Relaxed structures from a DFT study of an ordered monolayer of the aminosilane C22H49NSi (O-H* + R-SiMe2(NMe2) → O-SiMe2R* + HNMe2, R = octadecyl) on 4H-SiC(0001), with one OH on each top Si atom

They can include metastable forms, forms that only their symmetry keeps from distorting, and reference structures, such as a clean host or a free molecule. Many lattices were held, and may come from another functional. Learned potentials proposed many of the starting structures, and made any amorphous part.

A slab (24 C, 12 H, 6 O and 24 Si atoms), relaxed in rev-vdW-DF2 with the first 18 atoms held:
66
Lattice="-5.3259 6.1498 0 -5.3259 -3.0749 0 0 0 60" pbc="T T F"
H -2.663 -1.537 1
H -5.326 0 1
H 0 0 1
H -7.989 1.538 1
H -2.663 1.538 1
H -5.326 3.075 1
C -2.663 -1.538 2.098
C -5.326 0 2.098
C 0 0 2.098
C -7.989 1.537 2.098
C -2.663 1.537 2.098
C -5.326 3.075 2.098
Si -4.438 -1.538 2.729
Si -7.101 0 2.729
Si -1.775 0 2.729
Si -4.438 1.537 2.729
Si -7.101 3.075 2.729
Si -4.438 4.612 2.729
C -4.438 -1.537 4.624
C -7.101 0 4.624
C -1.775 0 4.624
C -4.438 1.538 4.624
C -7.101 3.075 4.624
C -4.438 4.612 4.624
Si -2.663 -1.537 5.259
Si -5.326 0 5.259
Si 0 0 5.259
Si -7.989 1.538 5.259
Si -2.663 1.538 5.259
Si -5.326 3.075 5.259
C -5.326 -3.074 7.149
C -2.663 -1.537 7.149
C -5.326 0.001 7.15
C -7.989 1.538 7.15
C -2.663 1.538 7.149
C -5.326 3.076 7.15
Si -6.214 -1.536 7.79
Si -3.551 0.001 7.79
Si -6.214 1.539 7.79
Si -8.876 3.076 7.79
Si -3.551 3.076 7.79
Si -6.213 4.614 7.789
C -6.206 -1.534 9.689
C -3.543 0.003 9.689
C -6.206 1.541 9.69
C -8.869 3.078 9.689
C -3.543 3.078 9.69
C -6.206 4.616 9.689
Si -5.311 0.003 10.304
Si -7.974 1.54 10.304
Si -2.648 1.54 10.304
Si -10.637 3.078 10.304
Si -5.311 3.079 10.304
Si -7.973 4.615 10.303
O -5.187 0.008 11.968
O -7.852 1.542 11.968
O -2.526 1.54 11.969
O -10.515 3.083 11.968
O -5.189 3.085 11.968
O -7.849 4.616 11.968
H -3.392 -1.547 12.423
H -6.055 0.007 12.424
H -0.734 0.004 12.421
H -8.721 1.527 12.422
H -3.395 1.522 12.423
H -6.059 3.091 12.422

A slab (44 C, 54 H, 6 O and 25 Si atoms), relaxed in rev-vdW-DF2 with the first 18 atoms held:
129
Lattice="-7.9889 -4.6124 0 2.663 -4.6124 0 0 0 60" pbc="T T F"
H -5.326 -6.15 1
H -2.663 -4.612 1
H -5.326 -3.075 1
H 0 -3.075 1
H -2.663 -1.537 1
H 0 0 1
C -5.326 -6.15 2.098
C -2.663 -4.612 2.098
C -5.326 -3.075 2.098
C 0 -3.075 2.098
C -2.663 -1.538 2.098
C 0 0 2.098
Si -4.438 -7.687 2.729
Si -1.775 -6.15 2.729
Si -4.438 -4.612 2.729
Si 0.888 -4.612 2.729
Si -1.775 -3.075 2.729
Si 0.888 -1.538 2.729
C -4.436 -7.689 4.623
C -1.775 -6.147 4.626
C -4.436 -4.612 4.624
C 0.886 -4.611 4.624
C -1.777 -3.074 4.626
C 0.887 -1.54 4.624
Si -5.324 -6.151 5.252
Si 0 -6.148 5.261
Si -2.662 -4.611 5.266
Si -5.323 -3.073 5.258
Si -0.004 -3.076 5.263
Si -0.002 -0.002 5.256
C -5.323 -6.151 7.137
C -5.322 -3.072 7.148
C -0.003 -0.003 7.146
C 0.002 -6.147 7.151
C -2.661 -4.61 7.164
C -0.007 -3.077 7.157
Si -3.553 -6.151 7.79
Si -6.211 -4.614 7.77
Si -0.884 -4.622 7.808
Si -3.546 -3.064 7.801
Si 1.774 -3.071 7.775
Si -0.894 -1.537 7.801
C -6.21 -7.68 9.666
C -3.549 -6.154 9.695
C -6.204 -4.615 9.654
C -0.876 -4.627 9.721
C -3.538 -3.057 9.702
C -0.887 -1.534 9.713
Si -5.305 -9.209 10.262
Si -5.322 -6.145 10.297
Si -2.659 -4.608 10.294
Si -5.314 -3.084 10.288
Si 0.017 -3.077 10.289
Si -2.646 -1.54 10.409
O -5.145 -9.118 11.923
O -5.218 -3.173 11.946
O -5.271 -6.14 11.964
O -2.609 -4.527 11.951
O 0.148 -3.12 11.958
O -2.56 -1.54 12.064
H -3.492 -4.286 12.319
H -3.423 -7.97 12.369
H -6.129 -5.936 12.392
H 2.038 -4.161 12.366
H -0.689 -3.409 12.385
H -2.499 -5.954 13.733
Si -2.636 -1.632 13.745
H 0.245 -1.311 13.965
H 0.968 -3.905 14.087
H -2.481 -4.067 14.285
C -1.734 -6.375 14.391
H -0.848 -3.357 14.391
C -1.917 -3.166 14.53
H -4.618 -2.836 14.516
H -4.814 -8.903 14.552
C 1.078 -4.883 14.582
C -0.075 -0.597 14.744
H -5.855 -6.64 15.203
H -1.795 -5.907 15.386
H 0.626 -4.745 15.586
H -2.063 -2.981 15.612
H -5.588 -5.027 15.862
C -6.096 -5.991 16.069
C 0.382 -1.146 16.098
H -3.785 -7.366 16.229
H -0.135 -2.093 16.337
H -3.531 -5.778 16.944
H 0.12 -0.434 16.904
C -3.97 -6.775 17.146
H -4.217 -3.472 17.101
C -5.479 -6.614 17.321
H -5.948 -7.597 17.517
H -1.313 -6.503 17.847
H -1.913 -4.191 17.933
C -4.379 -2.905 18.039
H -5.696 -5.985 18.206
C -3.22 -7.419 18.309
H -6.291 -3.817 18.501
H -1.689 -2.611 18.694
H 0.406 -4.917 18.804
C -2.08 -3.632 18.876
H -3.391 -6.838 19.236
C -3.581 -3.561 19.163
H -3.968 -4.582 19.342
H 0.609 -3.336 19.567
C 0.219 -4.356 19.742
H 0.027 -1.065 19.724
C -1.285 -4.289 20.003
H -3.746 -3.005 20.107
H -1.673 -5.311 20.176
H -5.093 -8.692 20.448
C -0.164 -0.48 20.646
H -5.696 -6.445 20.679
C 0.993 -5.008 20.889
H -1.465 -3.735 20.945
H -2.072 -1.411 21.071
H -5.475 -4.821 21.34
H -3.402 -7.143 21.64
C -5.882 -5.823 21.576
H 0.806 -4.439 21.821
C 0.601 -1.103 21.814
H 0.19 -2.109 22.027
H -3.174 -5.521 22.327
C -3.615 -6.513 22.519
H -7.569 -5.115 22.727
C -5.12 -6.408 22.765
H -5.531 -7.406 23.003
H -3.089 -6.954 23.381
H -5.308 -5.78 23.656

A slab (44 C, 54 H, 6 O and 25 Si atoms), relaxed in rev-vdW-DF2 with the first 18 atoms held:
129
Lattice="-5.3259 6.1498 0 -5.3259 -3.0749 0 0 0 60" pbc="T T F"
H -2.663 -1.537 1
H -5.326 0 1
H 0 0 1
H -7.989 1.538 1
H -2.663 1.538 1
H -5.326 3.075 1
C -2.663 -1.538 2.098
C -5.326 0 2.098
C 0 0 2.098
C -7.989 1.537 2.098
C -2.663 1.537 2.098
C -5.326 3.075 2.098
Si -4.438 -1.538 2.729
Si -7.101 0 2.729
Si -1.775 0 2.729
Si -4.438 1.537 2.729
Si -7.101 3.075 2.729
Si -4.438 4.612 2.729
C -4.438 -1.54 4.622
C -7.1 0 4.624
C -1.777 0.002 4.622
C -4.438 1.535 4.626
C -7.1 3.073 4.627
C -4.439 4.612 4.623
Si -2.663 -1.535 5.254
Si -5.325 -0.004 5.26
Si -0.003 0 5.256
Si -7.991 1.534 5.259
Si -2.662 1.54 5.261
Si -5.323 3.073 5.26
C -2.663 -1.532 7.14
C -0.006 -0.002 7.146
C -5.324 -0.007 7.151
C -7.993 1.534 7.151
C -2.661 1.543 7.154
C -5.321 3.07 7.152
Si -6.217 -1.543 7.802
Si -3.546 0.01 7.791
Si -6.213 1.532 7.779
Si -8.879 3.082 7.769
Si -3.55 3.071 7.812
Si -6.215 4.605 7.781
C -6.213 -1.554 9.716
C -3.542 0.022 9.686
C -6.21 1.524 9.667
C -8.874 3.091 9.651
C -3.544 3.076 9.739
C -6.213 4.597 9.68
Si -2.661 -1.521 10.276
Si -5.322 -0.011 10.285
Si -7.977 1.564 10.278
Si -5.33 3.055 10.313
Si -5.306 6.125 10.279
Si -2.651 1.539 10.397
O -2.582 -1.466 11.946
O -5.308 -0.08 11.949
O -7.875 1.738 11.93
O -10.456 2.929 11.939
O -2.639 1.506 12.042
O -5.373 2.953 11.984
H -8.707 2.112 12.307
H -6.301 2.759 12.279
H -3.427 -1.168 12.352
H -5.148 0.794 12.365
H -5.921 5.638 12.391
Si -2.605 1.622 13.714
H -6.533 4.742 14.049
H -5.53 -2.2 14.102
H -7.122 0.918 14.093
H -3.578 3.876 14.099
H -4.379 -0.181 14.229
H -5.039 1.479 14.283
C -7.972 0.294 14.391
C -4.146 0.863 14.478
C -1.181 0.719 14.59
C -1.412 -0.766 14.926
H -2.479 -0.94 15.157
H -7.966 0.204 15.492
H -1.124 1.28 15.547
H -6.273 2.821 15.495
H -3.97 0.905 15.567
H -4.841 4.932 15.884
C -5.923 4.858 16.109
C -6.289 3.407 16.433
H -5.8 0.761 16.672
H -7.338 3.365 16.789
H -6.1 5.499 16.995
H -4.321 2.835 17.097
H -4.717 -1.399 17.436
C -5.368 2.732 17.447
C -5.675 1.246 17.657
H -3.597 0.75 18.001
H -6.648 1.133 18.17
C -4.587 0.513 18.443
H -9.085 2.496 18.371
H -5.413 3.267 18.415
C -4.761 -1.007 18.472
H -5.772 -1.257 18.85
H -2.699 -1.462 18.955
C -3.711 -1.712 19.333
C -9.195 2.918 19.389
H -2.943 3.36 19.407
H -4.551 0.902 19.479
H -10.227 2.67 19.708
H -7.167 2.48 20.01
C -8.2 2.241 20.334
H -3.757 -1.304 20.362
C -8.368 0.723 20.418
H -2.118 1.187 20.388
H -4.074 3.563 20.745
H -6.339 0.298 21.04
H -8.305 2.679 21.345
H -6.568 5.13 21.326
C -7.37 0.045 21.359
C -2.196 1.598 21.413
H -3.215 1.344 21.765
H -5.472 -1.911 21.953
C -1.164 0.909 22.308
H -5.697 2.886 22.282
C -1.315 -0.613 22.353
H -7.482 0.462 22.379
H -2.333 -0.87 22.708
H -4.593 5.096 22.88
C -5.607 4.845 23.243
H -1.239 1.316 23.335
C -5.775 3.326 23.29
H -6.764 3.049 23.692
H -5.009 2.851 23.923
H -5.674 5.258 24.266

A slab (24 C, 12 H, 6 O and 24 Si atoms), relaxed in rev-vdW-DF2 with the first 18 atoms held:
66
Lattice="-5.3259 6.1498 0 -5.3259 -3.0749 0 0 0 60" pbc="T T F"
H -2.663 -1.537 1
H -5.326 0 1
H 0 0 1
H -7.989 1.538 1
H -2.663 1.538 1
H -5.326 3.075 1
C -2.663 -1.538 2.098
C -5.326 0 2.098
C 0 0 2.098
C -7.989 1.537 2.098
C -2.663 1.537 2.098
C -5.326 3.075 2.098
Si -4.438 -1.538 2.729
Si -7.101 0 2.729
Si -1.775 0 2.729
Si -4.438 1.537 2.729
Si -7.101 3.075 2.729
Si -4.438 4.612 2.729
C -4.438 -1.538 4.624
C -7.1 0 4.625
C -1.775 0 4.624
C -4.437 1.538 4.625
C -7.102 3.074 4.624
C -4.439 4.612 4.624
Si -2.663 -1.538 5.259
Si -5.324 0.001 5.26
Si 0 0 5.259
Si -7.99 1.537 5.259
Si -2.662 1.538 5.26
Si -5.327 3.074 5.259
C -2.663 -1.537 7.15
C 0 0 7.149
C -7.992 1.535 7.149
C -5.329 3.073 7.149
C -5.322 0.002 7.15
C -2.66 1.539 7.15
Si -6.21 -1.534 7.791
Si -3.547 0.003 7.792
Si -6.217 1.536 7.79
Si -8.877 3.074 7.788
Si -3.554 3.073 7.79
Si -6.214 4.612 7.788
C -6.206 -1.531 9.691
C -3.543 0.006 9.692
C -6.22 1.536 9.69
C -8.872 3.078 9.688
C -3.557 3.072 9.688
C -6.209 4.617 9.688
Si -5.315 -3.068 10.299
Si -5.32 0.004 10.312
Si -7.993 1.534 10.306
Si -2.657 1.541 10.311
Si -5.329 3.073 10.305
Si -7.977 4.618 10.299
O -5.323 -0.032 11.977
O -7.963 1.498 11.976
O -2.655 1.505 11.977
O -5.298 3.043 11.976
O -10.505 3.091 11.965
O -7.839 4.62 11.965
H -3.365 -1.41 12.436
H -0.703 0.172 12.432
H -5.136 0.845 12.38
H -8.821 1.762 12.378
H -2.47 2.384 12.378
H -6.15 3.327 12.377
